Relaxed structures from a DFT study of an O vacancy holding one H in amorphous In-Ga oxide (In:Ga = 1:5)

They can include metastable forms and reference structures, such as a clean host or a free molecule. Learned potentials proposed many of the starting structures, and made any amorphous part.

A periodic cell (Ga60HIn12O107, charge -1), relaxed in r2SCAN:
180
Lattice="13.0567 0 0 0 13.0567 0 0 0 13.0567" pbc="T T T"
O 5.192 10.695 0.022
Ga 11.367 1.129 0.053
O 12.516 10.253 0.211
O 12.572 2.518 0.272
Ga 9.569 5.281 0.391
In 1.064 11.559 0.424
O 1.746 0.498 0.595
O 6.079 5.555 0.574
In 7.17 10.445 0.589
O 4.575 0.454 0.85
Ga 6.33 1.271 0.774
Ga 12.185 4.211 0.864
O 9.875 8.643 0.901
O 12.886 7.439 0.988
Ga 2.299 4.031 1.221
O 3.311 5.507 1.301
Ga 9.658 11.865 1.506
O 10.817 0.302 1.587
O 0.645 4.826 1.646
Ga 3.018 8.74 1.601
Ga 3.041 1.064 1.74
O 10.639 4.423 1.83
O 8.639 6.188 1.838
O 4.571 7.763 1.834
O 2.273 10.361 1.796
In 11.651 9.182 1.87
O 7.91 11.927 2.103
Ga 6.817 5.523 2.248
O 7.315 9.045 2.215
O 2.997 2.769 2.344
Ga 8.831 7.969 2.291
Ga 0.563 6.609 2.442
O 6.784 1.482 2.512
O 10.751 10.966 2.638
O 0.31 11.838 2.594
O 7.699 3.993 2.823
O 2.13 7.564 2.754
Ga 3.482 6.281 2.983
Ga 5.825 8.338 3.068
Ga 11.782 12.599 3.118
O 5.229 4.605 3.341
Ga 1.125 10.346 3.277
O 2.691 0.291 3.425
O 13.019 8.892 3.423
Ga 7.189 12.926 3.425
O 10.15 8.122 3.544
O 12.716 1.293 3.647
In 9.572 4.42 3.563
O 6.655 6.774 3.648
Ga 6.362 2.988 3.667
O 5.542 12.17 3.698
O 2.423 4.931 3.784
O 4.73 9.437 4.022
O 13.038 6.191 4.132
Ga 4.311 0.328 4.34
O 4.795 2.066 4.298
Ga 3.533 3.479 4.254
Ga 1.323 1.126 4.411
O 9.853 2.571 4.556
O 4.109 6.988 4.607
O 2.168 10.217 4.711
O 10.863 12.949 4.702
Ga 0.94 4.544 4.884
O 7.854 0.443 5.032
Ga 11.525 1.894 4.951
O 1.901 2.767 5.016
Ga 5.447 5.721 4.96
O 12.258 3.803 5.075
Ga 12.991 7.795 5.127
Ga 5.108 10.839 5.144
Ga 3.237 8.627 5.18
Ga 10.094 8.812 5.214
O 7.045 3.166 5.401
O 9.675 5.363 5.433
O 9.265 10.383 5.622
Ga 8.496 2.078 5.708
O 4.516 4.304 5.798
O 11.841 9.145 5.774
O 4.155 12.393 5.843
O 1.069 0.051 5.922
O 1.641 7.821 5.88
O 6.769 10.816 5.91
Ga 10.097 11.984 6.034
Ga 11.36 4.954 6.263
O 6.529 6.22 6.381
O 8.865 7.952 6.411
O 3.917 9.874 6.443
In 2.293 11.428 6.434
O 1.696 4.965 6.614
Ga 8.393 6.141 6.567
O 12.118 6.615 6.622
O 11.608 1.439 6.769
In 6.909 12.657 6.832
Ga 5.531 3.085 6.872
Ga 7.874 9.573 6.867
Ga 2.122 6.67 7.244
O 8.926 12.735 7.316
Ga 0.183 0.769 7.375
O 5.98 1.28 7.395
O 3.753 2.426 7.412
Ga 12.185 10.045 7.389
O 8.978 2.421 7.492
O 3.8 7.254 7.524
O 11.16 11.542 7.533
Ga 2.347 3.521 7.574
O 6.304 8.854 7.611
O 0.897 10.324 7.612
Ga 5.601 7.163 7.695
O 0.89 2.432 7.895
O 11.358 4.197 7.887
Ga 10.752 2.517 8.105
O 8.376 5.172 8.125
Ga 7.508 3.345 8.375
In 4.601 9.956 8.38
O 8.851 10.124 8.446
O 5.673 11.856 8.406
O 2.98 12.139 8.356
In 4.26 0.686 8.504
H 4.807 4.784 8.518
Ga 12.164 6.999 8.453
O 11.479 8.747 8.543
O 0.95 6.703 8.749
Ga 9.501 11.841 8.818
O 0.347 12.908 8.925
O 2.472 4.221 9.399
Ga 9.822 8.865 9.399
O 5.889 6.955 9.501
In 1.569 11.103 9.499
O 11.668 1.799 9.597
Ga 0.275 2.64 9.613
O 10.956 6.412 9.712
O 3.041 9.63 9.738
Ga 5.339 5.217 9.883
O 8.349 7.873 9.876
Ga 1.404 5.548 10.136
In 8.732 5.838 10.051
Ga 6.316 11.632 10.114
O 7.997 12.223 10.11
O 4.52 2.101 10.184
O 7.607 2.223 10.207
O 9.852 3.941 10.32
O 13.037 4.328 10.346
O 5.749 9.903 10.276
O 10.41 12.348 10.327
Ga 12.16 12.865 10.279
O 12.916 11.077 10.629
O 1.599 1.91 10.67
O 6.961 4.83 10.727
Ga 11.368 4.922 10.714
Ga 6.609 8.273 10.722
Ga 3.19 3.209 10.92
O 5.171 12.81 10.997
Ga 6.08 1.536 11.099
O 0.038 8.17 11.147
O 10.395 9.296 11.121
Ga 8.948 2.775 11.391
O 4.351 4.72 11.373
Ga 12.176 9.671 11.517
In 3.875 9.523 11.634
Ga 8.902 12.751 11.64
O 1.875 6.047 11.805
O 5.099 7.854 11.801
O 12.67 0.316 12.048
O 9.83 1.309 12.111
O 9.128 6.486 12.085
O 2.726 11.406 12.063
Ga 9.284 8.312 12.242
O 7.593 9.004 12.189
O 7.232 0.473 12.442
Ga 1.039 1.71 12.425
Ga 6.659 4.301 12.471
Ga 0.933 7.479 12.518
O 11.316 5.066 12.55
Ga 4.311 12.236 12.577
O 5.843 2.648 12.676
O 2.357 3.106 12.691
In 4.141 6.356 12.731
O 8.463 3.832 12.866
O 2.606 8.311 12.914
O 9.074 11.394 12.892

A periodic cell (Ga60HIn12O107, charge -1), relaxed in HSE06:
180
Lattice="13.0567 0 0 0 13.0567 0 0 0 13.0567" pbc="T T T"
Ga 11.36 1.13 0.048
O 5.235 10.695 0.024
O 12.555 10.262 0.211
O 12.565 2.512 0.292
Ga 9.566 5.28 0.395
In 1.11 11.541 0.473
O 1.738 0.495 0.59
O 6.076 5.553 0.574
In 7.191 10.425 0.598
Ga 6.335 1.284 0.776
O 4.583 0.465 0.863
Ga 12.176 4.198 0.883
O 9.893 8.637 0.902
O 12.893 7.447 0.988
Ga 2.299 4.044 1.204
O 3.311 5.52 1.291
Ga 9.658 11.87 1.505
O 10.822 0.295 1.58
O 0.642 4.827 1.634
Ga 3.01 8.723 1.599
Ga 3.035 1.082 1.724
O 10.634 4.436 1.847
O 8.626 6.196 1.82
O 2.285 10.344 1.831
O 4.567 7.772 1.854
In 11.667 9.189 1.855
O 7.921 11.917 2.114
Ga 6.814 5.528 2.249
O 7.32 9.035 2.216
O 2.99 2.782 2.322
Ga 8.84 7.967 2.285
Ga 0.556 6.599 2.435
O 6.802 1.482 2.51
O 10.765 10.962 2.611
O 0.319 11.819 2.619
O 2.119 7.55 2.738
O 7.697 4 2.822
Ga 3.473 6.283 2.982
Ga 5.829 8.34 3.076
Ga 11.785 12.585 3.116
O 5.234 4.606 3.333
Ga 1.131 10.326 3.301
O 2.696 0.306 3.406
O 13.01 8.891 3.424
Ga 7.201 12.928 3.426
O 12.715 1.276 3.65
In 9.56 4.396 3.566
O 6.644 6.771 3.648
O 10.136 8.12 3.55
Ga 6.357 2.991 3.659
O 5.562 12.17 3.713
O 2.426 4.927 3.778
O 13.044 6.187 4.127
O 4.762 9.421 4.072
Ga 3.533 3.475 4.238
Ga 4.314 0.322 4.319
O 4.788 2.06 4.259
Ga 1.326 1.121 4.401
O 9.858 2.563 4.556
O 4.099 6.983 4.605
O 2.176 10.198 4.729
O 10.865 12.926 4.701
Ga 11.529 1.887 4.941
Ga 0.947 4.535 4.881
O 7.872 0.427 5.036
O 1.9 2.764 4.99
Ga 5.439 5.722 4.954
O 12.263 3.8 5.066
Ga 12.992 7.786 5.122
Ga 3.253 8.621 5.219
Ga 10.081 8.8 5.216
Ga 5.115 10.844 5.16
O 7.048 3.149 5.385
O 9.663 5.352 5.423
O 9.251 10.368 5.627
Ga 8.493 2.067 5.696
O 4.528 4.287 5.773
O 11.83 9.12 5.775
O 4.129 12.378 5.808
O 1.08 0.062 5.919
O 1.637 7.817 5.885
O 6.758 10.825 5.963
Ga 10.085 11.97 6.03
Ga 11.356 4.949 6.242
O 6.52 6.218 6.381
O 8.855 7.94 6.413
In 2.293 11.432 6.426
O 3.914 9.883 6.473
O 1.702 4.959 6.609
Ga 8.383 6.132 6.562
O 12.117 6.599 6.615
O 11.622 1.439 6.752
Ga 5.527 3.081 6.862
Ga 7.875 9.564 6.881
In 6.92 12.662 6.853
Ga 2.113 6.664 7.241
O 5.92 1.255 7.321
O 8.925 12.719 7.324
Ga 0.197 0.783 7.368
O 3.748 2.457 7.433
Ga 12.175 10.03 7.379
O 8.974 2.409 7.479
O 3.797 7.237 7.5
O 11.142 11.516 7.524
Ga 2.339 3.535 7.599
O 6.301 8.847 7.618
O 0.883 10.34 7.594
Ga 5.594 7.159 7.7
O 0.885 2.443 7.904
O 11.329 4.191 7.859
Ga 10.752 2.509 8.076
O 8.361 5.173 8.129
O 2.944 12.194 8.333
Ga 7.511 3.353 8.353
Ga 12.157 6.983 8.442
In 4.631 9.975 8.387
O 5.657 11.885 8.432
In 4.243 0.707 8.489
H 4.824 4.794 8.516
O 11.477 8.731 8.534
O 8.86 10.108 8.457
O 0.944 6.693 8.744
Ga 9.503 11.825 8.82
O 0.323 12.915 8.911
O 2.469 4.234 9.41
Ga 9.833 8.854 9.411
O 5.882 6.966 9.506
In 1.556 11.118 9.458
O 11.653 1.807 9.574
Ga 0.251 2.645 9.615
O 10.958 6.405 9.708
O 3.068 9.704 9.742
Ga 5.342 5.229 9.893
O 8.358 7.866 9.891
Ga 1.39 5.551 10.142
In 8.731 5.835 10.053
Ga 6.311 11.647 10.132
O 7.997 12.219 10.114
O 4.503 2.083 10.193
O 7.591 2.243 10.208
O 9.844 3.957 10.341
O 13.019 4.338 10.333
O 5.767 9.911 10.282
O 10.408 12.346 10.322
Ga 12.154 12.868 10.274
O 12.931 11.088 10.617
O 1.575 1.93 10.672
O 6.959 4.85 10.74
Ga 11.359 4.932 10.734
Ga 6.613 8.28 10.732
Ga 3.181 3.21 10.918
O 5.189 12.816 11.035
Ga 6.074 1.547 11.106
O 10.415 9.288 11.127
O 0.051 8.189 11.154
Ga 8.939 2.777 11.39
O 4.342 4.729 11.368
Ga 12.198 9.69 11.517
In 3.878 9.536 11.639
Ga 8.897 12.757 11.639
O 1.864 6.057 11.802
O 5.088 7.865 11.801
O 12.652 0.349 12.024
O 9.828 1.314 12.102
O 9.159 6.481 12.078
O 2.764 11.391 12.132
Ga 9.301 8.303 12.243
O 7.607 8.983 12.203
O 7.246 0.508 12.444
Ga 1.026 1.708 12.424
Ga 6.666 4.304 12.476
Ga 0.939 7.489 12.519
O 11.314 5.049 12.567
Ga 4.345 12.23 12.609
O 5.844 2.658 12.679
O 2.351 3.103 12.686
In 4.158 6.355 12.729
O 8.462 3.833 12.867
O 2.608 8.324 12.91
O 9.059 11.406 12.896

A periodic cell (Ga60HIn12O107, charge +1), relaxed in r2SCAN:
180
Lattice="13.0567 0 0 0 13.0567 0 0 0 13.0567" pbc="T T T"
Ga 11.409 1.126 0.109
O 5.202 10.637 0.097
O 12.419 10.322 0.231
O 12.643 2.477 0.362
Ga 9.643 5.316 0.378
O 1.756 0.447 0.56
O 6.073 5.557 0.596
In 7.188 10.387 0.614
Ga 12.196 4.173 0.848
O 4.62 0.441 0.912
Ga 6.357 1.29 0.862
O 12.77 7.493 0.862
O 9.822 8.743 0.936
O 3.382 5.544 1.218
Ga 2.33 4.079 1.258
O 0.654 4.89 1.518
O 10.805 0.329 1.623
Ga 2.862 8.908 1.551
Ga 9.634 11.899 1.587
Ga 3.038 1.003 1.727
O 2.021 10.521 1.725
O 10.703 4.549 1.847
O 8.656 6.218 1.838
O 4.432 7.995 1.896
In 11.628 9.237 1.884
Ga 6.858 5.561 2.23
O 7.282 9.03 2.248
O 7.904 11.966 2.215
O 3.063 2.738 2.291
Ga 0.441 6.64 2.294
Ga 8.82 7.999 2.313
O 6.695 1.491 2.63
O 1.976 7.604 2.563
O 10.806 11.038 2.683
Ga 3.359 6.421 2.848
O 7.703 4.035 2.858
Ga 5.773 8.36 3.103
Ga 11.678 12.682 3.252
O 2.737 0.29 3.419
O 5.131 4.452 3.393
O 13 9.036 3.43
Ga 1.126 10.479 3.371
O 0.362 12.133 3.425
In 9.594 4.531 3.566
O 2.282 4.907 3.589
O 6.509 6.722 3.61
O 10.116 8.164 3.576
Ga 7.159 12.933 3.55
O 12.559 1.44 3.69
Ga 6.373 3.033 3.687
O 5.523 12.129 3.806
O 12.906 6.293 4
Ga 3.454 3.483 4.065
Ga 1.126 0.788 4.299
Ga 4.277 0.299 4.407
O 4.973 9.292 4.423
O 3.954 6.918 4.505
O 4.791 2.051 4.577
O 9.738 2.701 4.639
O 10.633 0.017 4.734
Ga 0.763 4.706 4.684
O 2.337 10.199 4.671
O 1.873 2.622 4.929
Ga 5.292 5.695 4.934
Ga 11.411 2.005 5.01
O 12.141 3.909 5.018
Ga 12.927 7.895 5.037
O 7.659 0.628 5.167
Ga 9.981 8.848 5.246
Ga 5.131 10.875 5.314
Ga 3.312 8.559 5.371
O 6.915 3.322 5.484
O 9.6 5.452 5.452
O 9.163 10.435 5.652
Ga 8.404 2.252 5.807
O 4.238 4.313 5.797
O 1.559 7.82 5.802
O 11.744 9.175 5.76
O 1.016 0.026 6.005
O 4.165 12.477 5.983
Ga 9.998 12.037 6.071
O 6.711 11.017 6.224
Ga 11.278 5.027 6.277
O 6.394 6.237 6.33
Ga 5.192 2.819 6.387
O 1.525 4.875 6.434
O 8.743 8.002 6.438
In 2.258 11.414 6.439
Ga 8.26 6.172 6.578
O 12.1 6.658 6.592
O 3.859 9.95 6.578
Ga 2.124 3.111 6.741
O 11.478 1.498 6.817
Ga 7.799 9.641 6.947
In 6.895 12.914 7.03
Ga 2.005 6.564 7.074
O 3.714 7.221 7.164
O 3.632 2.248 7.328
Ga 13.05 0.677 7.398
Ga 12.116 10.056 7.354
O 8.919 12.82 7.412
O 11.14 11.591 7.515
O 6.185 1.781 7.643
O 8.848 2.508 7.614
Ga 5.486 7.216 7.644
O 0.838 10.281 7.591
O 6.222 8.895 7.697
O 0.867 2.32 7.81
O 11.343 4.228 7.88
O 8.253 5.18 8.12
Ga 10.661 2.597 8.202
Ga 12.156 7.042 8.417
O 2.991 12.045 8.429
O 11.425 8.773 8.546
In 4.605 10.174 8.453
O 8.812 10.187 8.502
Ga 7.31 3.208 8.569
O 5.653 12.173 8.572
In 4.112 0.704 8.658
O 0.96 6.698 8.66
Ga 9.533 11.878 8.869
O 0.309 12.809 8.93
H 3.375 4.558 8.961
O 2.56 4.279 9.402
O 5.745 6.756 9.392
Ga 9.761 8.894 9.406
Ga 0.36 2.651 9.526
In 1.539 10.962 9.475
O 11.743 1.81 9.586
Ga 5.772 4.905 9.726
O 11.017 6.374 9.702
O 3.061 9.547 9.73
O 8.299 7.835 9.802
In 8.866 5.835 9.997
Ga 1.428 5.649 10.097
O 9.916 3.853 10.242
Ga 6.389 11.68 10.217
O 8.056 12.305 10.174
O 4.515 2.026 10.26
O 7.586 2.268 10.312
O 0.096 4.343 10.267
O 5.799 9.95 10.273
Ga 12.188 12.923 10.316
O 10.493 12.269 10.388
Ga 11.445 4.847 10.646
O 1.652 1.967 10.659
Ga 6.596 8.202 10.652
O 0.066 11.122 10.9
Ga 3.256 3.19 11.004
O 7.159 5.045 10.952
O 0.019 8.213 11.076
O 10.361 9.321 11.117
Ga 6.102 1.522 11.223
O 4.5 4.635 11.187
O 5.284 12.815 11.166
Ga 9.018 2.792 11.436
Ga 12.127 9.681 11.539
In 3.919 9.52 11.619
O 1.96 6.148 11.743
O 5.107 7.832 11.742
Ga 8.95 12.76 11.726
O 2.854 11.434 11.971
O 12.715 0.35 12.064
O 9.922 1.308 12.086
O 9.3 6.522 12.071
O 7.58 8.975 12.151
Ga 9.283 8.334 12.277
Ga 1.081 1.737 12.434
O 7.336 0.564 12.549
O 11.332 4.899 12.474
In 4.19 6.239 12.542
Ga 0.936 7.557 12.46
Ga 6.765 4.297 12.565
O 2.389 3.139 12.716
Ga 4.376 12.202 12.675
O 5.862 2.678 12.757
O 8.562 3.811 12.938
O 2.51 8.501 12.857
O 9.051 11.397 12.973
In 1.045 11.538 13.042

A periodic cell (Ga60HIn12O107, charge +1), relaxed in HSE06:
180
Lattice="13.0567 0 0 0 13.0567 0 0 0 13.0567" pbc="T T T"
Ga 11.4 1.126 0.111
O 5.239 10.637 0.083
O 12.45 10.327 0.226
O 12.628 2.477 0.372
Ga 9.641 5.318 0.379
O 1.747 0.45 0.549
O 6.067 5.536 0.597
In 7.205 10.375 0.613
O 4.617 0.445 0.916
Ga 6.355 1.29 0.867
Ga 12.185 4.166 0.875
O 12.788 7.504 0.865
O 9.845 8.733 0.928
O 3.376 5.56 1.206
Ga 2.33 4.091 1.253
O 0.648 4.888 1.523
O 10.804 0.333 1.628
Ga 2.854 8.91 1.551
Ga 9.631 11.912 1.594
Ga 3.027 1.013 1.712
O 2.022 10.523 1.743
O 8.644 6.235 1.812
O 10.69 4.551 1.864
O 4.423 8.01 1.904
In 11.641 9.249 1.869
Ga 6.869 5.577 2.221
O 7.285 9.03 2.243
O 7.912 11.967 2.229
O 3.056 2.744 2.279
Ga 0.445 6.639 2.29
Ga 8.829 8.007 2.301
O 6.706 1.498 2.629
O 1.975 7.604 2.556
O 10.82 11.044 2.66
Ga 3.359 6.43 2.843
O 7.699 4.055 2.868
Ga 5.77 8.371 3.1
Ga 11.679 12.679 3.259
O 2.732 0.304 3.403
O 5.124 4.444 3.397
O 12.993 9.045 3.427
Ga 1.125 10.481 3.382
O 0.359 12.131 3.447
In 9.587 4.499 3.574
O 2.283 4.908 3.583
O 6.484 6.724 3.594
O 10.104 8.18 3.573
Ga 7.163 12.939 3.552
O 12.561 1.432 3.7
Ga 6.368 3.039 3.682
O 5.533 12.136 3.81
O 12.918 6.301 3.998
Ga 3.452 3.481 4.056
Ga 1.128 0.782 4.301
Ga 4.271 0.291 4.389
O 4.965 9.3 4.417
O 3.946 6.923 4.504
O 4.786 2.04 4.566
O 10.639 0.002 4.743
O 9.741 2.692 4.658
Ga 0.769 4.719 4.685
O 2.324 10.195 4.687
O 1.883 2.619 4.928
Ga 5.278 5.694 4.929
Ga 11.419 2.005 5.012
O 12.15 3.913 5.01
Ga 12.93 7.899 5.032
O 7.668 0.609 5.176
Ga 9.974 8.855 5.239
Ga 5.128 10.875 5.313
O 9.598 5.45 5.432
Ga 3.306 8.564 5.372
O 6.911 3.295 5.476
O 9.154 10.435 5.655
Ga 8.398 2.234 5.812
O 4.242 4.299 5.788
O 1.557 7.821 5.808
O 11.737 9.16 5.763
O 1.03 0.035 6.01
O 4.146 12.456 5.952
Ga 9.994 12.028 6.077
O 6.696 11.006 6.242
Ga 11.273 5.027 6.26
O 6.392 6.234 6.316
Ga 5.19 2.801 6.369
O 1.54 4.877 6.426
O 8.733 8.003 6.419
In 2.258 11.414 6.44
Ga 8.261 6.176 6.566
O 12.101 6.647 6.589
O 3.857 9.946 6.586
Ga 2.134 3.111 6.73
O 11.496 1.498 6.812
Ga 7.798 9.63 6.951
In 6.9 12.894 7.035
Ga 2.004 6.565 7.076
O 3.715 7.205 7.173
O 3.638 2.248 7.326
Ga 0.017 0.698 7.4
Ga 12.11 10.044 7.355
O 8.913 12.806 7.421
O 11.119 11.563 7.52
O 6.181 1.754 7.625
O 8.842 2.499 7.617
Ga 5.488 7.2 7.642
O 0.827 10.303 7.591
O 6.219 8.881 7.699
O 0.878 2.339 7.816
O 11.322 4.224 7.856
O 8.268 5.207 8.109
Ga 10.664 2.593 8.182
Ga 12.15 7.024 8.409
In 4.619 10.162 8.447
O 2.969 12.081 8.414
O 11.421 8.755 8.538
O 8.817 10.169 8.503
Ga 7.294 3.167 8.575
O 5.639 12.168 8.573
In 4.111 0.709 8.652
O 0.955 6.689 8.657
Ga 9.534 11.86 8.871
O 0.29 12.82 8.928
H 3.364 4.579 8.985
O 2.557 4.292 9.425
O 5.755 6.735 9.385
Ga 9.77 8.886 9.412
Ga 0.347 2.673 9.524
In 1.536 10.987 9.457
O 11.738 1.826 9.571
Ga 5.795 4.894 9.732
O 11.016 6.368 9.7
O 3.076 9.605 9.735
O 8.309 7.834 9.828
In 8.865 5.831 9.984
Ga 1.417 5.659 10.105
Ga 6.381 11.676 10.216
O 8.055 12.277 10.183
O 4.501 2.006 10.268
O 7.585 2.25 10.323
O 9.915 3.87 10.271
O 0.079 4.362 10.266
O 5.808 9.943 10.27
Ga 12.18 12.938 10.315
O 10.489 12.28 10.381
O 1.628 1.992 10.666
Ga 11.436 4.866 10.678
Ga 6.603 8.204 10.664
O 0.087 11.135 10.901
Ga 3.249 3.186 11.002
O 7.173 5.033 10.959
O 0.021 8.221 11.084
O 10.376 9.32 11.118
Ga 6.097 1.516 11.231
O 4.505 4.625 11.175
O 5.294 12.812 11.175
Ga 9.015 2.793 11.44
Ga 12.144 9.694 11.535
In 3.923 9.521 11.618
O 1.97 6.173 11.735
O 5.092 7.825 11.727
Ga 8.938 12.761 11.728
O 2.881 11.428 12.009
O 12.698 0.372 12.055
O 9.909 1.306 12.094
O 9.321 6.514 12.061
O 7.59 8.953 12.169
Ga 9.297 8.322 12.27
Ga 1.064 1.745 12.435
O 11.339 4.906 12.502
In 4.207 6.218 12.528
Ga 0.945 7.574 12.46
O 7.329 0.561 12.559
Ga 6.776 4.288 12.569
O 2.383 3.143 12.715
Ga 4.405 12.196 12.689
O 5.872 2.674 12.757
O 8.566 3.808 12.945
O 2.5 8.541 12.854
O 9.04 11.407 12.984
In 1.074 11.527 13.05

A periodic cell (Ga60HIn12O107, charge +1), relaxed in r2SCAN:
180
Lattice="13.0567 0 0 0 13.0567 0 0 0 13.0567" pbc="T T T"
O 5.159 10.624 0.049
Ga 11.391 1.104 0.069
O 12.487 10.251 0.196
O 12.616 2.476 0.29
In 1.018 11.575 0.341
Ga 9.662 5.309 0.365
O 1.786 0.491 0.55
In 7.157 10.424 0.548
O 6.058 5.52 0.607
O 4.589 0.391 0.915
Ga 6.312 1.257 0.856
Ga 12.217 4.168 0.863
O 12.877 7.433 0.924
O 9.878 8.714 0.893
Ga 2.333 4.077 1.101
O 3.366 5.543 1.206
Ga 2.971 8.78 1.505
O 10.783 0.321 1.599
O 0.685 4.824 1.59
Ga 9.585 11.91 1.578
Ga 3.039 1.014 1.737
O 2.241 10.408 1.739
O 10.698 4.492 1.847
O 8.711 6.266 1.798
O 4.532 7.854 1.841
In 11.654 9.23 1.869
O 3.094 2.777 2.203
Ga 6.962 5.645 2.159
O 7.324 9.092 2.213
O 7.842 12.063 2.164
Ga 8.865 8.052 2.288
Ga 0.542 6.612 2.383
O 6.615 1.568 2.63
O 0.287 11.903 2.59
O 2.086 7.608 2.672
O 10.712 10.99 2.664
O 7.699 4.127 2.922
Ga 3.456 6.369 2.887
Ga 5.805 8.416 3.031
Ga 11.737 12.617 3.13
Ga 1.122 10.409 3.24
O 13.019 8.956 3.42
O 2.678 0.376 3.467
O 5.073 4.503 3.526
Ga 7.134 13.005 3.528
In 9.648 4.496 3.586
O 6.571 6.785 3.561
O 10.139 8.158 3.572
O 12.628 1.315 3.681
Ga 6.365 3.105 3.698
O 2.37 4.997 3.692
O 5.489 12.244 3.813
Ga 3.402 3.476 3.949
O 13.005 6.23 4.082
O 4.819 9.479 4.124
Ga 1.228 1.129 4.431
Ga 4.238 0.369 4.455
O 4.699 2.157 4.641
O 9.74 2.643 4.622
O 4.053 7.02 4.553
O 2.206 10.296 4.659
O 10.747 12.997 4.687
Ga 0.863 4.575 4.798
O 1.851 2.808 4.882
Ga 5.454 5.838 4.899
Ga 11.409 1.905 4.974
O 12.171 3.837 5.029
Ga 12.97 7.834 5.094
Ga 3.226 8.695 5.099
O 7.674 0.63 5.151
Ga 10.043 8.865 5.234
Ga 5.117 10.897 5.249
O 9.666 5.435 5.449
O 6.899 3.298 5.497
O 9.195 10.438 5.634
Ga 8.404 2.247 5.814
O 1.649 7.86 5.846
O 11.806 9.167 5.764
O 0.991 0.047 5.936
O 4.135 12.458 5.981
O 4.488 4.538 6.072
O 6.715 10.976 6.128
Ga 10.056 12.023 6.055
Ga 11.341 4.988 6.277
O 6.526 6.362 6.299
Ga 5.205 2.827 6.447
In 2.236 11.43 6.449
O 1.611 4.92 6.534
O 8.829 8.021 6.452
O 3.864 9.86 6.482
Ga 8.371 6.194 6.597
O 12.149 6.633 6.616
O 11.461 1.456 6.796
H 4.17 5.2 6.767
Ga 7.826 9.63 6.918
In 6.919 12.859 6.992
Ga 2.05 6.635 7.161
O 3.604 2.264 7.299
Ga 0.016 0.712 7.381
O 3.84 6.624 7.449
Ga 12.145 10.05 7.378
O 8.937 12.806 7.372
Ga 2.218 3.446 7.485
O 11.152 11.574 7.526
O 6.146 1.688 7.633
O 8.815 2.488 7.62
O 0.863 10.303 7.603
Ga 5.57 7.191 7.69
O 6.211 8.903 7.653
O 0.788 2.376 7.845
O 11.32 4.199 7.882
O 8.296 5.185 8.107
Ga 10.64 2.565 8.18
In 4.59 10.161 8.394
O 3.009 12.037 8.408
Ga 12.171 7.031 8.452
O 11.439 8.76 8.538
O 8.81 10.179 8.481
O 5.664 12.108 8.519
In 4.166 0.689 8.612
Ga 7.285 3.197 8.6
O 0.964 6.707 8.707
Ga 9.507 11.873 8.855
O 0.33 12.866 8.92
O 2.52 4.177 9.258
O 5.896 6.741 9.422
Ga 9.78 8.892 9.393
In 1.547 11.007 9.509
O 11.636 1.762 9.591
Ga 0.241 2.588 9.586
Ga 5.716 4.887 9.735
O 10.993 6.381 9.7
O 3.053 9.557 9.692
O 8.32 7.852 9.809
Ga 1.463 5.508 10.034
In 8.822 5.832 9.999
O 4.516 2.02 10.211
O 5.774 9.921 10.243
Ga 6.34 11.654 10.207
O 8.001 12.29 10.151
O 7.574 2.219 10.317
O 9.898 3.885 10.296
O 0.033 4.301 10.289
Ga 12.169 12.82 10.299
O 10.423 12.299 10.378
O 1.606 1.884 10.613
Ga 11.421 4.885 10.684
Ga 6.603 8.2 10.655
O 12.935 11.049 10.671
Ga 3.198 3.203 10.83
O 7.144 4.937 10.94
O 4.443 4.639 11.136
O 0.02 8.141 11.097
O 10.37 9.306 11.109
O 5.188 12.783 11.122
Ga 6.062 1.495 11.216
Ga 8.99 2.793 11.441
Ga 12.154 9.63 11.515
In 3.88 9.493 11.592
O 1.941 6.033 11.706
O 5.102 7.821 11.719
Ga 8.916 12.755 11.693
O 2.72 11.376 12.029
O 12.699 0.285 12.061
O 9.861 1.299 12.113
O 9.258 6.501 12.056
Ga 9.285 8.318 12.249
O 7.577 8.964 12.153
Ga 1.067 1.705 12.385
O 7.252 0.496 12.532
O 11.368 4.982 12.519
In 4.134 6.245 12.5
Ga 0.94 7.446 12.453
O 2.368 3.131 12.599
Ga 6.756 4.263 12.578
Ga 4.278 12.175 12.646
O 5.84 2.652 12.751
O 2.586 8.31 12.836
O 8.558 3.8 12.97
O 9.018 11.397 12.958
